Relaxed surfaces of Y3Pt8Al19 (P63/mmc)

Miller indices refer to the conventional cell with roughly a = 8.6 Å, c = 16.3 Å. A slab's termination, or an adsorbate's site, needn't be the most stable one. Unless it was free, the lattice is the bulk crystal's, which may come from another functional.

A (0001) slab (38 Al, 16 Pt and 6 Y atoms), relaxed in r2SCAN:
60
Lattice="8.5134 0 0 -4.2567 7.3728 0 0 0 30.3818" pbc="T T F"
Al 0 2.429 7.931
Al -2.153 6.158 7.931
Al 2.153 6.158 7.931
Al 4.257 2.458 8.055
Pt 0 4.915 8.732
Pt 2.099 1.212 8.751
Pt 6.415 1.212 8.751
Pt 4.257 4.95 8.751
Al -2.121 3.69 9.047
Al 2.121 3.69 9.047
Al 0 7.365 9.047
Al 0 0 9.325
Al 2.95 1.703 11.058
Al 5.564 1.703 11.058
Y 0 2.598 11.129
Al 4.257 3.967 11.058
Y -2.007 6.074 11.129
Y 2.007 6.074 11.129
Al 0 0 12.842
Al 4.257 0.041 12.994
Al 2.164 3.666 12.994
Al 6.35 3.666 12.994
Pt 0 4.915 13.348
Pt 2.099 1.212 13.425
Pt 6.414 1.212 13.425
Pt 4.257 4.949 13.425
Al 0 2.447 14.415
Al -2.137 6.149 14.415
Al 2.137 6.149 14.415
Al 4.257 2.458 14.471
Al 0 4.915 15.911
Al 2.12 1.224 15.967
Al 6.394 1.224 15.967
Al 4.257 4.925 15.967
Pt 0 2.424 16.956
Pt 4.257 2.458 17.034
Pt -2.157 6.161 16.956
Pt 2.157 6.161 16.956
Al -2.093 3.707 17.388
Al 2.093 3.707 17.388
Al 0 7.332 17.388
Al 0 0 17.54
Y 2.25 1.299 19.252
Y 6.263 1.299 19.252
Al 0 3.406 19.324
Y 4.257 4.775 19.252
Al -1.307 5.67 19.324
Al 1.307 5.67 19.324
Al 0 0 21.057
Al 4.257 0.008 21.335
Al 2.135 3.682 21.335
Al 6.378 3.682 21.335
Pt 0 2.423 21.631
Pt 4.257 2.458 21.65
Pt -2.158 6.161 21.631
Pt 2.158 6.161 21.631
Al 0 4.915 22.327
Al 2.103 1.214 22.451
Al 6.41 1.214 22.451
Al 4.257 4.944 22.451

A (10-10) slab (76 Al, 32 Pt and 12 Y atoms), relaxed in r2SCAN:
120
Lattice="8.5134 0 0 0 16.5514 0 0 0 30.0456" pbc="T T F"
Al 0 10.015 7.659
Al 0 14.812 7.659
Al 4.257 10.359 7.816
Al 4.257 14.468 7.816
Pt 2.089 9.959 8.845
Pt 6.424 9.959 8.845
Pt 2.089 14.868 8.845
Pt 6.424 14.868 8.845
Al 2.133 0.802 9.059
Al 6.381 0.802 9.059
Y 2.382 4.138 9.138
Y 6.131 4.138 9.138
Al 2.133 7.474 9.059
Al 6.381 7.474 9.059
Al 2.882 12.414 9.073
Al 5.631 12.414 9.073
Pt 0 1.814 10.087
Pt 4.257 1.918 10.129
Pt 4.257 6.357 10.129
Pt 0 6.462 10.087
Y 0 12.414 10.142
Al 4.257 8.917 10.165
Al 0 8.991 10.213
Al 0 15.836 10.213
Al 4.257 15.91 10.165
Al 0 4.138 11.057
Al 2.155 10.533 11.254
Al 6.358 10.533 11.254
Al 2.155 14.294 11.254
Al 6.358 14.294 11.254
Al 2.091 2.241 11.422
Al 6.422 2.241 11.422
Al 2.091 6.035 11.422
Al 6.422 6.035 11.422
Al 4.257 12.414 11.467
Y 4.257 4.138 12.493
Pt 0 10.095 12.54
Pt 0 14.732 12.54
Al 0 0.754 12.61
Al 4.257 0.789 12.627
Al 0 7.522 12.61
Al 4.257 7.487 12.627
Pt 4.257 10.058 12.561
Pt 4.257 14.769 12.561
Al 1.307 4.138 13.369
Al 7.206 4.138 13.369
Y 2.045 12.414 13.657
Y 6.468 12.414 13.657
Al 2.14 9.053 13.77
Al 6.374 9.053 13.77
Al 2.14 15.774 13.77
Al 6.374 15.774 13.77
Pt 2.156 1.776 13.852
Pt 6.358 1.776 13.852
Pt 2.156 6.5 13.852
Pt 6.358 6.5 13.852
Al 0 2.244 15.033
Al 0 6.031 15.033
Al 0 10.52 15.013
Al 4.257 10.649 14.992
Al 4.257 14.178 14.992
Al 0 14.307 15.013
Al 4.257 2.373 15.053
Al 4.257 5.902 15.053
Pt 2.156 10.051 16.194
Pt 6.358 10.051 16.194
Pt 2.156 14.776 16.194
Pt 6.358 14.776 16.194
Al 2.14 0.778 16.276
Al 6.374 0.778 16.276
Al 2.14 7.498 16.276
Al 6.374 7.498 16.276
Y 2.045 4.138 16.389
Y 6.468 4.138 16.389
Al 1.307 12.414 16.676
Al 7.206 12.414 16.676
Al 0 9.03 17.435
Al 4.257 9.064 17.418
Al 0 15.798 17.435
Al 4.257 15.763 17.418
Pt 0 1.82 17.506
Pt 4.257 1.782 17.484
Pt 0 6.456 17.506
Pt 4.257 6.493 17.484
Y 4.257 12.414 17.552
Al 4.257 4.138 18.579
Al 2.091 10.517 18.623
Al 6.422 10.517 18.623
Al 2.091 14.31 18.623
Al 6.422 14.31 18.623
Al 2.155 2.257 18.791
Al 6.358 2.257 18.791
Al 2.155 6.018 18.791
Al 6.358 6.018 18.791
Al 0 12.414 18.989
Al 0 0.715 19.833
Al 0 7.56 19.833
Al 4.257 0.642 19.881
Y 0 4.138 19.904
Al 4.257 7.634 19.881
Pt 4.257 10.194 19.917
Pt 4.257 14.633 19.917
Pt 0 10.09 19.958
Pt 0 14.737 19.958
Y 2.382 12.414 20.908
Y 6.131 12.414 20.908
Al 2.882 4.138 20.973
Al 5.631 4.138 20.973
Al 2.133 9.078 20.987
Al 6.381 9.078 20.987
Al 2.133 15.749 20.987
Al 6.381 15.749 20.987
Pt 2.089 1.684 21.2
Pt 6.424 1.684 21.2
Pt 2.089 6.592 21.2
Pt 6.424 6.592 21.2
Al 4.257 2.083 22.229
Al 4.257 6.193 22.229
Al 0 1.74 22.387
Al 0 6.536 22.387

A (10-12) slab (76 Al, 32 Pt and 12 Y atoms), relaxed in r2SCAN:
120
Lattice="8.5134 0 0 0 22.1671 0 0 0 25.8293" pbc="T T F"
Pt 0 21.965 7.888
Pt 4.257 22.058 8.085
Al 0 7.189 8.157
Al 4.257 7.239 8.201
Pt 2.131 5.735 8.283
Pt 6.382 5.735 8.283
Y 2.319 2.174 8.381
Y 6.195 2.174 8.381
Al 0 4.49 8.58
Al 1.351 13.014 8.576
Al 7.163 13.014 8.576
Al 4.257 4.556 8.654
Al 0 15.482 8.685
Al 2.087 10.411 8.833
Al 6.427 10.411 8.833
Al 4.257 16.141 8.836
Al 0 19.482 8.808
Al 2.094 21.221 8.785
Al 6.42 21.221 8.785
Al 1.924 17.495 8.893
Al 6.589 17.495 8.893
Al 4.257 19.243 8.944
Y 4.257 12.493 9.352
Pt 0 9.182 9.611
Pt 4.257 9.285 9.59
Al 2.112 7.724 9.842
Al 6.401 7.724 9.842
Pt 2.18 15.161 9.797
Pt 6.333 15.161 9.797
Al 0 0.906 10.004
Al 0 11.575 10.361
Pt 2.151 19.377 10.474
Pt 6.362 19.377 10.474
Al 2.128 4.796 10.61
Al 6.385 4.796 10.61
Pt 4.257 3.197 10.788
Pt 0 3.3 10.799
Y 4.257 22.064 10.898
Al 2.082 13.171 11.34
Al 6.432 13.171 11.34
Al 2.103 2.074 11.451
Al 6.41 2.074 11.451
Al 4.257 15.015 11.473
Al 0 15.07 11.491
Al 0 18.91 11.637
Al 1.314 21.48 11.616
Al 7.2 21.48 11.616
Al 4.257 7.876 11.69
Al 2.146 16.989 11.664
Al 6.367 16.989 11.664
Al 0 8 11.794
Al 4.257 19.02 11.778
Y 2.216 10.178 11.965
Y 6.297 10.178 11.965
Pt 2.1 6.729 12.273
Pt 6.413 6.729 12.273
Al 4.257 5.122 12.508
Al 0 5.181 12.52
Pt 4.257 12.68 12.597
Pt 0 12.71 12.679
Pt 0 16.941 13.232
Pt 4.257 16.911 13.151
Al 0 2.332 13.321
Al 4.257 2.273 13.309
Pt 2.156 0.725 13.556
Pt 6.357 0.725 13.556
Y 2.04 19.443 13.864
Y 6.473 19.443 13.864
Al 4.257 21.621 14.035
Al 0 10.601 14.052
Al 0 21.745 14.139
Al 2.943 8.141 14.213
Al 5.57 8.141 14.213
Al 4.257 10.711 14.192
Al 2.111 12.632 14.166
Al 6.403 12.632 14.166
Al 4.257 14.551 14.339
Al 2.154 5.38 14.379
Al 6.36 5.38 14.379
Al 0 14.607 14.357
Al 2.175 16.45 14.489
Al 6.338 16.45 14.489
Y 0 7.558 14.931
Pt 4.257 4.154 15.03
Pt 0 4.257 15.041
Al 2.129 2.658 15.219
Al 6.385 2.658 15.219
Pt 2.106 10.244 15.355
Pt 6.408 10.244 15.355
Al 4.257 18.046 15.468
Al 4.257 6.548 15.825
Pt 2.076 14.46 16.032
Pt 6.437 14.46 16.032
Al 2.145 21.897 15.988
Al 6.369 21.897 15.988
Pt 0 20.336 16.24
Pt 4.257 20.439 16.218
Y 0 17.128 16.477
Al 0 10.378 16.885
Al 2.332 12.127 16.936
Al 6.181 12.127 16.936
Al 2.163 8.4 17.044
Al 6.351 8.4 17.044
Al 4.257 10.139 17.021
Al 0 13.481 16.993
Al 2.17 19.21 16.996
Al 6.343 19.21 16.996
Al 4.257 14.139 17.145
Al 0 2.898 17.175
Al 4.257 2.964 17.25
Al 2.906 16.607 17.253
Al 5.608 16.607 17.253
Y 1.938 5.28 17.448
Y 6.575 5.28 17.448
Pt 2.126 1.719 17.546
Pt 6.388 1.719 17.546
Al 0 0.215 17.628
Al 4.257 0.265 17.672
Pt 0 7.563 17.744
Pt 4.257 7.656 17.941

A (10-11) slab (76 Al, 32 Pt and 12 Y atoms), relaxed in r2SCAN:
120
Lattice="8.5134 0 0 4.2567 18.1193 0 0 0 28.002" pbc="T T F"
Y 2.152 9.011 7.875
Y 6.359 9.012 7.875
Pt 4.255 11.511 7.919
Pt 8.512 11.42 7.951
Al 4.256 6.731 8.195
Al 8.512 6.758 8.22
Al 6.573 15.836 8.283
Al 10.452 15.836 8.283
Al 2.128 3.408 8.455
Al 6.385 3.408 8.455
Al 8.513 17.646 8.54
Al 8.513 13.771 8.789
Al 4.257 13.865 8.783
Pt 4.257 2.042 8.93
Pt 8.514 2.032 8.996
Pt 2.155 5.802 9.089
Pt 6.355 5.802 9.09
Al 6.372 11.91 9.202
Al 10.654 11.91 9.202
Al 2.137 0.902 9.585
Al 6.377 0.902 9.584
Al 4.256 4.425 9.829
Al 8.512 4.433 9.803
Al 4.256 10.02 9.784
Al 8.512 9.969 9.833
Y 4.257 16.898 10.067
Pt 6.367 14.245 10.231
Pt 10.66 14.245 10.23
Al 7.178 7.661 10.562
Al 9.846 7.661 10.561
Al 7.219 16.608 10.785
Al 9.808 16.608 10.786
Pt 6.354 10.018 11.042
Pt 10.671 10.018 11.041
Y 4.255 7.305 11.391
Al 8.514 1.849 11.486
Al 4.258 1.897 11.463
Al 2.109 5.107 11.508
Al 6.404 5.106 11.508
Al 8.514 14.16 11.535
Al 4.257 14.293 11.596
Pt 2.102 0.446 12.136
Pt 6.412 0.446 12.135
Al 6.373 12.336 12.058
Al 10.654 12.336 12.058
Pt 4.256 4.233 12.509
Pt 8.513 4.17 12.507
Al 8.513 6.723 12.6
Al 4.256 10.424 12.588
Al 8.512 10.46 12.596
Al 4.257 17.525 13.045
Al 2.096 8.626 13.109
Al 6.416 8.626 13.109
Al 8.514 17.681 13.068
Al 2.122 2.781 13.203
Al 6.39 2.781 13.203
Pt 4.257 12.772 13.543
Y 6.476 15.37 13.51
Y 10.551 15.37 13.511
Pt 8.514 12.793 13.609
Pt 4.256 8.446 14.393
Y 2.219 5.869 14.491
Y 6.294 5.868 14.492
Pt 8.513 8.467 14.458
Al 2.123 0.339 14.799
Al 6.391 0.339 14.799
Al 4.256 3.558 14.934
Al 6.354 12.613 14.893
Al 10.674 12.613 14.893
Al 8.513 3.714 14.957
Al 4.258 10.779 15.406
Al 8.514 10.815 15.414
Al 4.257 14.516 15.402
Pt 8.514 17.006 15.493
Pt 4.257 17.069 15.495
Pt 2.101 2.673 15.867
Pt 6.411 2.673 15.866
Al 2.116 8.902 15.944
Al 6.397 8.902 15.944
Al 8.513 6.945 16.406
Al 4.256 1.222 16.538
Al 8.513 1.27 16.516
Al 4.256 7.078 16.467
Al 6.366 16.132 16.494
Al 10.661 16.132 16.494
Y 8.515 13.933 16.611
Pt 6.416 11.22 16.96
Pt 10.612 11.22 16.961
Al 2.962 4.631 17.216
Al 5.551 4.631 17.217
Al 5.592 13.578 17.44
Al 11.437 13.578 17.441
Pt 2.11 6.994 17.772
Pt 6.403 6.993 17.771
Y 8.513 4.34 17.935
Al 8.514 11.218 18.218
Al 4.258 11.27 18.169
Al 4.258 16.806 18.198
Al 8.514 16.813 18.173
Al 2.137 2.217 18.418
Al 6.376 2.217 18.417
Al 6.398 9.328 18.8
Al 10.63 9.328 18.8
Pt 6.415 15.436 18.912
Pt 10.615 15.437 18.913
Pt 8.513 1.087 19.006
Pt 4.257 1.077 19.072
Al 8.513 7.373 19.219
Al 4.257 7.468 19.213
Al 4.257 3.593 19.462
Al 6.385 17.831 19.547
Al 10.642 17.831 19.547
Al 2.318 5.402 19.718
Al 6.197 5.403 19.719
Al 4.258 14.48 19.782
Al 8.514 14.507 19.807
Pt 8.515 9.728 20.083
Pt 4.258 9.819 20.051
Y 6.411 12.226 20.127
Y 10.618 12.228 20.127
